Relaxed point defects in KNa2Cu3P2 (R-3m)

Each is one defect in a periodic cell, named by the atoms that it adds and removes. Nearby atoms may have rearranged, and its site needn't be the most stable one. Unless it was free, the lattice is the bulk crystal's, which may come from another functional.

One Cu vacancy (Cu23K8Na16P16, net moment 0.7 μB), relaxed in r2SCAN:
63
Lattice="5.2637 9.1171 0 5.2637 -9.1171 0 0 24.3122 -12.9647" pbc="T T T"
Cu 3.956 17.462 -12.959
Cu 6.571 26.579 -12.959
Cu 6.59 17.539 -12.906
Cu 3.937 26.656 -12.906
P 5.279 12.177 -11.33
Na 5.343 15.22 -11.259
P 2.632 16.714 -11.317
P 7.896 16.802 -11.302
P 5.248 21.294 -11.33
Na 5.185 24.337 -11.259
Na 2.632 19.756 -11.226
Na 7.896 19.79 -11.183
K 2.632 22.817 -9.764
K 5.265 9.124 -9.723
K 5.263 18.241 -9.723
K 7.896 22.823 -9.744
Na 7.896 16.73 -8.269
Na 5.266 12.162 -8.244
Na 2.632 16.719 -8.23
Na 5.262 21.279 -8.244
P 5.265 15.195 -8.129
P 2.632 19.758 -8.13
P 7.896 19.758 -8.127
P 5.262 24.312 -8.129
Cu 5.264 7.598 -6.482
Cu 1.315 9.881 -6.48
Cu 3.949 9.881 -6.48
Cu 6.582 9.878 -6.481
Cu 9.209 9.878 -6.481
Cu 2.632 12.156 -6.482
Cu 7.896 12.156 -6.482
Cu 1.315 14.431 -6.485
Cu 3.949 14.431 -6.485
Cu 6.582 14.435 -6.484
Cu 9.209 14.435 -6.484
Cu 5.264 16.715 -6.482
P 5.262 0 -4.835
P 2.632 4.555 -4.834
P 7.896 4.554 -4.838
P 5.265 9.117 -4.835
Na 5.262 3.033 -4.721
Na 2.632 7.593 -4.735
Na 7.896 7.583 -4.695
Na 5.266 12.15 -4.721
K 2.632 1.495 -3.201
K 7.896 1.489 -3.221
K 5.263 6.072 -3.242
K 5.265 15.189 -3.242
Na 7.896 4.523 -1.781
Na 5.185 -0.025 -1.705
Na 2.632 4.556 -1.739
P 7.896 7.51 -1.662
Na 5.343 9.093 -1.705
P 5.248 3.018 -1.635
P 2.632 7.599 -1.648
P 5.279 12.136 -1.635
Cu 3.937 -2.343 -0.058
Cu 6.59 6.774 -0.058
Cu 5.264 -4.559 0
Cu 6.571 -2.267 -0.005
Cu 7.896 0 0
Cu 5.264 4.559 0
Cu 3.956 6.851 -0.005
